Relaxed structures: Nb3TiSi2Sn2

In Nb3TiSi2Sn2, every Ti atom was replaced by V, Mn, Zr or Hf. Each began in the structure of Nb3TiSi2Sn2, and the atoms and the lattice relaxed within its symmetry.

Nb3TiSi2Sn2 (P-6m2), relaxed in HSE06:
{"group": "P-6m2", "cell": {"a": 3.6, "c": 26.688}, "sites": [["Nb", "2g", 0, 0, 0.1761], ["Nb", "2h", "1/3", "2/3", 0.0739], ["Nb", "2h", "1/3", "2/3", 0.4259], ["Si", "2i", "2/3", "1/3", 0.1251], ["Si", "2i", "2/3", "1/3", 0.3732], ["Sn", "1a", 0, 0, 0], ["Sn", "1b", 0, 0, 0.5], ["Sn", "2h", "1/3", "2/3", 0.2502], ["Ti", "2g", 0, 0, 0.3231]]}

Nb3VSi2Sn2 (P-6m2), relaxed in PBEsol:
{"group": "P-6m2", "cell": {"a": 3.595, "c": 25.872}, "sites": [["Nb", "2g", 0, 0, 0.1807], ["Nb", "2h", "1/3", "2/3", 0.0757], ["Nb", "2h", "1/3", "2/3", 0.4242], ["Si", "2i", "2/3", "1/3", 0.1283], ["Si", "2i", "2/3", "1/3", 0.3705], ["Sn", "1a", 0, 0, 0], ["Sn", "1b", 0, 0, 0.5], ["Sn", "2h", "1/3", "2/3", 0.2567], ["V", "2g", 0, 0, 0.3256]]}

Nb3VSi2Sn2 (P-6m2), relaxed in HSE06:
{"group": "P-6m2", "cell": {"a": 3.594, "c": 26.001}, "sites": [["Nb", "2g", 0, 0, 0.1802], ["Nb", "2h", "1/3", "2/3", 0.0756], ["Nb", "2h", "1/3", "2/3", 0.4239], ["Si", "2i", "2/3", "1/3", 0.128], ["Si", "2i", "2/3", "1/3", 0.3701], ["Sn", "1a", 0, 0, 0], ["Sn", "1b", 0, 0, 0.5], ["Sn", "2h", "1/3", "2/3", 0.2566], ["V", "2g", 0, 0, 0.3253]]}

Nb3MnSi2Sn2 (P-6m2), spin-polarized, relaxed in PBEsol:
{"group": "P-6m2", "cell": {"a": 3.655, "c": 24.579}, "sites": [["Mn", "2g", 0, 0, 0.3293], ["Nb", "2g", 0, 0, 0.1862], ["Nb", "2h", "1/3", "2/3", 0.0782], ["Nb", "2h", "1/3", "2/3", 0.422], ["Si", "2i", "2/3", "1/3", 0.1323], ["Si", "2i", "2/3", "1/3", 0.3647], ["Sn", "1a", 0, 0, 0], ["Sn", "1b", 0, 0, 0.5], ["Sn", "2h", "1/3", "2/3", 0.2647]]}

Nb3MnSi2Sn2 (P-6m2), spin-polarized, relaxed in HSE06:
{"group": "P-6m2", "cell": {"a": 3.689, "c": 25.224}, "sites": [["Mn", "2g", 0, 0, 0.326], ["Nb", "2g", 0, 0, 0.1816], ["Nb", "2h", "1/3", "2/3", 0.0766], ["Nb", "2h", "1/3", "2/3", 0.4237], ["Si", "2i", "2/3", "1/3", 0.1291], ["Si", "2i", "2/3", "1/3", 0.3702], ["Sn", "1a", 0, 0, 0], ["Sn", "1b", 0, 0, 0.5], ["Sn", "2h", "1/3", "2/3", 0.257]]}

Nb3ZrSi2Sn2 (P-6m2), relaxed in PBEsol:
{"group": "P-6m2", "cell": {"a": 3.627, "c": 27.148}, "sites": [["Nb", "2g", 0, 0, 0.1709], ["Nb", "2h", "1/3", "2/3", 0.0717], ["Nb", "2h", "1/3", "2/3", 0.4282], ["Si", "2i", "2/3", "1/3", 0.1215], ["Si", "2i", "2/3", "1/3", 0.3779], ["Sn", "1a", 0, 0, 0], ["Sn", "1b", 0, 0, 0.5], ["Sn", "2h", "1/3", "2/3", 0.2433], ["Zr", "2g", 0, 0, 0.3215]]}

Nb3ZrSi2Sn2 (P-6m2), relaxed in HSE06:
{"group": "P-6m2", "cell": {"a": 3.643, "c": 27.171}, "sites": [["Nb", "2g", 0, 0, 0.1707], ["Nb", "2h", "1/3", "2/3", 0.0718], ["Nb", "2h", "1/3", "2/3", 0.4282], ["Si", "2i", "2/3", "1/3", 0.1214], ["Si", "2i", "2/3", "1/3", 0.3783], ["Sn", "1a", 0, 0, 0], ["Sn", "1b", 0, 0, 0.5], ["Sn", "2h", "1/3", "2/3", 0.2429], ["Zr", "2g", 0, 0, 0.3217]]}

Nb3HfSi2Sn2 (P-6m2), relaxed in PBEsol:
{"group": "P-6m2", "cell": {"a": 3.62, "c": 27.068}, "sites": [["Hf", "2g", 0, 0, 0.3216], ["Nb", "2g", 0, 0, 0.1717], ["Nb", "2h", "1/3", "2/3", 0.0721], ["Nb", "2h", "1/3", "2/3", 0.4277], ["Si", "2i", "2/3", "1/3", 0.122], ["Si", "2i", "2/3", "1/3", 0.3773], ["Sn", "1a", 0, 0, 0], ["Sn", "1b", 0, 0, 0.5], ["Sn", "2h", "1/3", "2/3", 0.2442]]}

Nb3HfSi2Sn2 (P-6m2), relaxed in HSE06:
{"group": "P-6m2", "cell": {"a": 3.64, "c": 27.076}, "sites": [["Hf", "2g", 0, 0, 0.3218], ["Nb", "2g", 0, 0, 0.1715], ["Nb", "2h", "1/3", "2/3", 0.0722], ["Nb", "2h", "1/3", "2/3", 0.4278], ["Si", "2i", "2/3", "1/3", 0.1219], ["Si", "2i", "2/3", "1/3", 0.3779], ["Sn", "1a", 0, 0, 0], ["Sn", "1b", 0, 0, 0.5], ["Sn", "2h", "1/3", "2/3", 0.2435]]}

Nb3MnSi2Sn2 (P-6m2), held on the lattice of Nb3TiSi2Sn2, spin-polarized, relaxed in r2SCAN:
{"group": "P-6m2", "cell": {"a": 3.63, "c": 26.708}, "sites": [["Mn", "2g", 0, 0, 0.3272], ["Nb", "2g", 0, 0, 0.1811], ["Nb", "2h", "1/3", "2/3", 0.0766], ["Nb", "2h", "1/3", "2/3", 0.4226], ["Si", "2i", "2/3", "1/3", 0.129], ["Si", "2i", "2/3", "1/3", 0.3689], ["Sn", "1a", 0, 0, 0], ["Sn", "1b", 0, 0, 0.5], ["Sn", "2h", "1/3", "2/3", 0.2585]]}

Nb3MnSi2Sn2 (P-6m2), held on the lattice of Nb3TiSi2Sn2, spin-polarized, relaxed in PBEsol:
{"group": "P-6m2", "cell": {"a": 3.584, "c": 26.709}, "sites": [["Mn", "2g", 0, 0, 0.3292], ["Nb", "2g", 0, 0, 0.1831], ["Nb", "2h", "1/3", "2/3", 0.0774], ["Nb", "2h", "1/3", "2/3", 0.4219], ["Si", "2i", "2/3", "1/3", 0.1304], ["Si", "2i", "2/3", "1/3", 0.3672], ["Sn", "1a", 0, 0, 0], ["Sn", "1b", 0, 0, 0.5], ["Sn", "2h", "1/3", "2/3", 0.2616]]}

Nb3MnSi2Sn2 (P-6m2), held on the lattice of Nb3TiSi2Sn2, spin-polarized, relaxed in HSE06 (doubtful):
{"group": "P-6m2", "cell": {"a": 3.601, "c": 26.685}, "sites": [["Mn", "2g", 0, 0, 0.3247], ["Nb", "2g", 0, 0, 0.179], ["Nb", "2h", "1/3", "2/3", 0.0753], ["Nb", "2h", "1/3", "2/3", 0.424], ["Si", "2i", "2/3", "1/3", 0.1271], ["Si", "2i", "2/3", "1/3", 0.3715], ["Sn", "1a", 0, 0, 0], ["Sn", "1b", 0, 0, 0.5], ["Sn", "2h", "1/3", "2/3", 0.2534]]}
